Relaxed structures: P63mc InN(0001)B on P-3m1 Li2CeN2(0001)

4 cells of InN(0001)B on 4 of Li2CeN2(0001), with [11-20] along [11-20]; the film is strained by +0.8% and +0.8% in the plane and −0.6% along its normal. The learned potential PET-MAD placed the film on the substrate, for up to three pairs of terminations. DFT then relaxed up to 6 Å on each side of the interface, with the rest of the substrate held and the rest of the film rigid, and the same atoms of each slab alone.

The interface (20 Ce, 32 In, 40 Li and 72 N atoms), relaxed in r2SCAN+rVV10:
164
Lattice="7.1386 0 0 -3.5693 6.1822 0 0 0 61.44" pbc="T T F"
Li 1.791 1.033 6.531
Li 5.361 1.033 6.531
Li 0.007 4.124 6.531
Li 3.576 4.124 6.531
N 0.003 2.059 7.396
N 3.573 2.059 7.396
N -1.781 5.15 7.396
N 1.788 5.15 7.396
Ce 0.008 0.004 8.647
Ce 3.577 0.004 8.647
Ce -1.777 3.096 8.647
Ce 1.792 3.096 8.647
N 1.789 1.028 9.867
N 5.358 1.028 9.867
N 0.004 4.119 9.867
N 3.574 4.119 9.867
Li 0 2.059 10.784
Li 3.569 2.059 10.784
Li -1.785 5.151 10.784
Li 1.784 5.151 10.784
Li 1.785 1.03 11.867
Li 5.354 1.03 11.867
Li 0 4.122 11.867
Li 3.569 4.122 11.867
N 0 2.061 12.776
N 3.569 2.061 12.776
N -1.785 5.152 12.776
N 1.785 5.152 12.776
Ce 0 0 14.01
Ce 3.569 0 14.01
Ce -1.785 3.091 14.01
Ce 1.785 3.091 14.01
N 1.785 1.03 15.245
N 5.354 1.03 15.245
N 0 4.122 15.245
N 3.569 4.122 15.245
Li 0 2.061 16.154
Li 3.569 2.061 16.154
Li -1.785 5.152 16.154
Li 1.785 5.152 16.154
Li 1.785 1.03 17.295
Li 5.354 1.03 17.295
Li 0 4.122 17.295
Li 3.569 4.122 17.295
N 0 2.061 18.204
N 3.569 2.061 18.204
N -1.785 5.152 18.204
N 1.785 5.152 18.204
Ce 0 0 19.439
Ce 3.569 0 19.439
Ce -1.785 3.091 19.439
Ce 1.785 3.091 19.439
N 1.785 1.03 20.673
N 5.354 1.03 20.673
N 0 4.122 20.673
N 3.569 4.122 20.673
Li 0 2.061 21.582
Li 3.569 2.061 21.582
Li -1.785 5.152 21.582
Li 1.785 5.152 21.582
Li 1.785 1.03 22.723
Li 5.354 1.03 22.723
Li 0 4.122 22.723
Li 3.569 4.122 22.723
N 0 2.061 23.632
N 3.569 2.061 23.632
N -1.785 5.152 23.632
N 1.785 5.152 23.632
Ce 0 0 24.867
Ce 3.569 0 24.867
Ce -1.785 3.091 24.867
Ce 1.785 3.091 24.867
N 1.785 1.03 26.102
N 5.354 1.03 26.102
N 0 4.122 26.102
N 3.569 4.122 26.102
Li 0 2.061 27.011
Li 3.569 2.061 27.011
Li -1.785 5.152 27.011
Li 1.785 5.152 27.011
Li 5.353 0.983 28.125
Li 0.041 4.146 28.125
Li 3.527 4.146 28.125
Li 1.784 1.031 28.158
N 0.033 2.042 29.039
N 3.535 2.042 29.039
N -1.785 5.191 29.039
N 1.784 5.152 29.051
Ce -1.786 3.092 30.149
Ce 1.784 3.116 30.317
Ce 0.02 6.171 30.316
Ce 3.547 6.171 30.317
N 1.783 1.032 31.509
N 5.353 1.087 31.465
N -0.05 4.094 31.465
N 3.618 4.093 31.465
Li -0.381 2.28 32.572
Li 3.947 2.28 32.572
Li -1.785 4.714 32.572
Li 1.781 5.153 32.756
In 1.783 1.031 33.529
N 0.099 2.003 34.676
N 3.466 2.003 34.677
N -1.786 5.269 34.677
N 1.783 5.153 34.761
In 5.352 3.092 35.26
In 1.783 3.196 35.524
In 0.088 6.131 35.525
In 3.477 6.131 35.525
N 5.352 3.093 37.465
N 3.569 0 37.668
N 7.135 0 37.668
N 1.783 3.094 37.668
In -0.019 2.072 38.28
In 3.585 2.072 38.28
In -1.786 5.133 38.281
In 1.783 5.153 38.324
N -0.002 2.062 40.454
N 3.568 2.062 40.454
N -1.786 5.153 40.454
N 1.783 5.153 40.454
In 3.568 0.001 41.126
In 7.137 0.001 41.126
In 1.783 3.092 41.126
In 5.352 3.092 41.126
N 3.567 0.001 43.297
N 7.137 0.001 43.297
N 1.783 3.092 43.297
N 5.352 3.092 43.297
In -0.002 2.062 43.969
In 3.568 2.062 43.969
In -1.786 5.153 43.969
In 1.783 5.153 43.969
N -0.002 2.062 46.141
N 3.568 2.062 46.141
N -1.786 5.153 46.141
N 1.783 5.153 46.141
In 3.568 0.001 46.813
In 7.137 0.001 46.813
In 1.783 3.092 46.813
In 5.352 3.092 46.813
N 3.567 0.001 48.984
N 7.137 0.001 48.984
N 1.783 3.092 48.984
N 5.352 3.092 48.984
In -0.002 2.062 49.657
In 3.568 2.062 49.657
In -1.786 5.153 49.657
In 1.783 5.153 49.657
N -0.007 2.058 51.84
N 3.571 2.06 51.84
N -1.788 5.153 51.789
N 1.781 5.159 51.839
In 1.782 3.093 52.39
In -1.787 3.139 52.515
In -3.533 6.16 52.519
In -0.043 6.161 52.516
N -1.787 3.117 54.669
N 1.78 3.094 54.672
N -3.56 6.175 54.672
N -0.027 6.175 54.671
In -0.054 2.034 54.977
In 3.615 2.035 54.976
In 1.775 5.21 54.979

The strained slab of P63mc InN(0001)B alone (32 In and 32 N atoms), relaxed in r2SCAN+rVV10:
64
Lattice="7.1386 0 0 -3.5693 6.1822 0 0 0 34.56" pbc="T T F"
In 1.78 1.037 6.547
N 0.127 1.991 7.716
N 3.433 1.992 7.716
N -1.789 5.31 7.715
N 1.78 5.158 7.84
In -1.788 3.097 8.077
In 1.78 3.213 8.542
In 0.095 6.132 8.541
In 3.466 6.131 8.542
N -1.788 3.098 10.383
N 0.002 0.009 10.69
N 3.56 0.009 10.69
N 1.781 3.091 10.69
In -0.036 2.086 11.256
In 3.597 2.086 11.256
In -1.788 5.122 11.256
In 1.781 5.159 11.301
N -0.004 2.068 13.437
N 3.565 2.068 13.437
N -1.788 5.159 13.437
N 1.781 5.159 13.437
In -0.004 0.007 14.11
In 3.565 0.007 14.11
In -1.788 3.098 14.11
In 1.781 3.098 14.11
N -0.004 0.007 16.281
N 3.565 0.007 16.281
N -1.788 3.098 16.281
N 1.781 3.098 16.281
In -0.004 2.067 16.953
In 3.566 2.067 16.953
In -1.788 5.159 16.953
In 1.781 5.159 16.953
N -0.004 2.068 19.124
N 3.565 2.068 19.124
N -1.788 5.159 19.124
N 1.781 5.159 19.124
In -0.004 0.007 19.797
In 3.565 0.007 19.797
In -1.788 3.098 19.797
In 1.781 3.098 19.797
N -0.004 0.007 21.968
N 3.565 0.007 21.968
N -1.788 3.098 21.968
N 1.781 3.098 21.968
In -0.004 2.067 22.64
In 3.566 2.067 22.64
In -1.788 5.159 22.64
In 1.781 5.159 22.64
N -0.009 2.064 24.823
N 3.569 2.065 24.823
N -1.79 5.159 24.772
N 1.779 5.165 24.822
In 1.78 3.099 25.373
In -1.789 3.145 25.499
In -3.535 6.166 25.502
In -0.045 6.167 25.5
N -1.789 3.123 27.653
N 1.778 3.1 27.655
N -3.562 6.181 27.655
N -0.029 6.181 27.654
In -0.056 2.04 27.96
In 3.613 2.041 27.96
In 1.773 5.216 27.962

The interface (20 Ce, 32 In, 40 Li and 72 N atoms), relaxed in r2SCAN+rVV10:
164
Lattice="7.1386 0 0 -3.5693 6.1822 0 0 0 64" pbc="T T F"
Li 1.791 1.033 7.067
Li 5.361 1.033 7.067
Li 0.007 4.124 7.067
Li 3.576 4.124 7.067
N 0.003 2.059 7.932
N 3.573 2.059 7.932
N -1.781 5.15 7.932
N 1.788 5.15 7.932
Ce 0.008 0.004 9.183
Ce 3.577 0.004 9.183
Ce -1.777 3.096 9.183
Ce 1.792 3.096 9.183
N 1.789 1.028 10.403
N 5.358 1.028 10.403
N 0.004 4.119 10.403
N 3.574 4.119 10.403
Li 0 2.059 11.32
Li 3.569 2.059 11.32
Li -1.785 5.151 11.32
Li 1.784 5.151 11.32
Li 1.785 1.03 12.403
Li 5.354 1.03 12.403
Li 0 4.122 12.403
Li 3.569 4.122 12.403
N 0 2.061 13.312
N 3.569 2.061 13.312
N -1.785 5.152 13.312
N 1.785 5.152 13.312
Ce 0 0 14.546
Ce 3.569 0 14.546
Ce -1.785 3.091 14.546
Ce 1.785 3.091 14.546
N 1.785 1.03 15.781
N 5.354 1.03 15.781
N 0 4.122 15.781
N 3.569 4.122 15.781
Li 0 2.061 16.69
Li 3.569 2.061 16.69
Li -1.785 5.152 16.69
Li 1.785 5.152 16.69
Li 1.785 1.03 17.831
Li 5.354 1.03 17.831
Li 0 4.122 17.831
Li 3.569 4.122 17.831
N 0 2.061 18.74
N 3.569 2.061 18.74
N -1.785 5.152 18.74
N 1.785 5.152 18.74
Ce 0 0 19.975
Ce 3.569 0 19.975
Ce -1.785 3.091 19.975
Ce 1.785 3.091 19.975
N 1.785 1.03 21.209
N 5.354 1.03 21.209
N 0 4.122 21.209
N 3.569 4.122 21.209
Li 0 2.061 22.118
Li 3.569 2.061 22.118
Li -1.785 5.152 22.118
Li 1.785 5.152 22.118
Li 1.785 1.03 23.259
Li 5.354 1.03 23.259
Li 0 4.122 23.259
Li 3.569 4.122 23.259
N 0 2.061 24.168
N 3.569 2.061 24.168
N -1.785 5.152 24.168
N 1.785 5.152 24.168
Ce 0 0 25.403
Ce 3.569 0 25.403
Ce -1.785 3.091 25.403
Ce 1.785 3.091 25.403
N 1.785 1.03 26.638
N 5.354 1.03 26.638
N 0 4.122 26.638
N 3.569 4.122 26.638
Li 0 2.061 27.547
Li 3.569 2.061 27.547
Li -1.785 5.152 27.547
Li 1.785 5.152 27.547
Li 1.783 1.045 28.686
Li 5.354 1.032 28.682
Li 0.011 4.115 28.686
Li 3.557 4.116 28.686
N 0.012 2.069 29.563
N 3.557 2.069 29.563
N 1.784 5.139 29.563
N -1.785 5.153 29.556
Ce 3.571 0.004 30.819
Ce 7.135 0.003 30.821
Ce 5.353 3.09 30.821
Ce 1.784 3.093 30.862
N 5.351 1.033 31.949
N 1.782 0.997 31.994
N -0.032 4.142 31.994
N 3.597 4.141 31.992
Li -1.785 5.155 32.981
Li -0.026 2.049 33.135
Li 3.598 2.047 33.132
Li 1.781 5.186 33.134
N -0.015 2.059 35.091
N 3.588 2.056 35.089
N 1.784 5.176 35.09
In 5.356 1.036 35.689
In 1.785 1.133 35.682
In 0.086 4.079 35.686
In 3.487 4.08 35.681
N 1.783 1.031 37.86
N 5.352 1.039 37.891
N -0.011 4.135 37.861
N 3.574 4.134 37.859
In -0.012 2.063 38.509
In 3.578 2.063 38.509
In -1.788 5.161 38.524
In 1.783 5.173 38.509
N -0.002 2.069 40.687
N 3.567 2.069 40.687
N -1.786 5.16 40.687
N 1.783 5.16 40.687
In 1.783 1.038 41.36
In 5.352 1.038 41.36
In -0.002 4.129 41.36
In 3.568 4.129 41.36
N 1.783 1.038 43.531
N 5.352 1.038 43.531
N -0.002 4.129 43.531
N 3.568 4.129 43.531
In -0.002 2.069 44.203
In 3.567 2.069 44.203
In -1.786 5.16 44.203
In 1.783 5.16 44.203
N -0.002 2.069 46.375
N 3.567 2.069 46.375
N -1.786 5.16 46.375
N 1.783 5.16 46.375
In 1.783 1.038 47.047
In 5.352 1.038 47.047
In -0.002 4.129 47.047
In 3.568 4.129 47.047
N 1.783 1.038 49.218
N 5.352 1.038 49.218
N -0.002 4.129 49.218
N 3.568 4.129 49.218
In -0.002 2.069 49.891
In 3.567 2.069 49.891
In -1.786 5.16 49.891
In 1.783 5.16 49.891
N 3.567 2.016 52.054
N -1.741 5.187 52.053
N 1.736 5.187 52.053
N -0.002 2.07 52.208
In 3.566 4.13 52.447
In 1.812 1.021 52.787
In 5.323 1.021 52.787
In -0.002 4.165 52.786
N 3.572 4.136 54.492
N 1.832 1.014 55.094
N 5.306 1.014 55.094
N 0.001 4.186 55.093
In 0 2.071 55.296
In -1.968 5.057 55.649
In 3.568 2.285 55.65
In 1.968 5.057 55.651
N 3.565 4.128 56.992

The strained slab of P63mc InN(0001)B alone (32 In and 32 N atoms), relaxed in r2SCAN+rVV10:
64
Lattice="7.1386 0 0 -3.5693 6.1822 0 0 0 35.84" pbc="T T F"
N -0.03 2.058 7.014
N 3.599 2.057 7.016
N 1.785 5.201 7.01
In 5.354 1.044 7.528
In 1.784 1.243 7.558
In 0.173 4.037 7.558
In 3.396 4.036 7.557
N 1.784 1.025 9.732
N -0.017 4.146 9.732
N 3.587 4.147 9.732
N 5.354 1.045 9.765
In -0.018 2.065 10.372
In 3.587 2.065 10.371
In -1.784 5.167 10.396
In 1.785 5.187 10.372
N 0 2.076 12.555
N 3.569 2.076 12.555
N -1.784 5.167 12.555
N 1.785 5.167 12.555
In 1.785 1.045 13.227
In 5.354 1.045 13.227
In 0 4.136 13.227
In 3.57 4.136 13.227
N 1.785 1.045 15.399
N 5.354 1.045 15.399
N 0 4.136 15.399
N 3.57 4.136 15.399
In 0 2.076 16.071
In 3.57 2.076 16.071
In -1.784 5.167 16.071
In 1.785 5.167 16.071
N 0 2.076 18.242
N 3.569 2.076 18.242
N -1.784 5.167 18.242
N 1.785 5.167 18.242
In 1.785 1.045 18.914
In 5.354 1.045 18.914
In 0 4.136 18.914
In 3.57 4.136 18.914
N 1.785 1.045 21.086
N 5.354 1.045 21.086
N 0 4.136 21.086
N 3.57 4.136 21.086
In 0 2.076 21.758
In 3.57 2.076 21.758
In -1.784 5.167 21.758
In 1.785 5.167 21.758
N 3.569 2.023 23.922
N -1.739 5.194 23.921
N 1.738 5.194 23.921
N 0 2.077 24.075
In 3.568 4.137 24.314
In 1.814 1.028 24.654
In 5.325 1.028 24.654
In 0 4.172 24.654
N 3.574 4.144 26.359
N 1.834 1.021 26.961
N 5.308 1.021 26.961
N 0.003 4.193 26.96
In 0.002 2.078 27.163
In 3.57 2.292 27.518
In -1.966 5.064 27.517
In 1.97 5.064 27.518
N 3.567 4.135 28.86
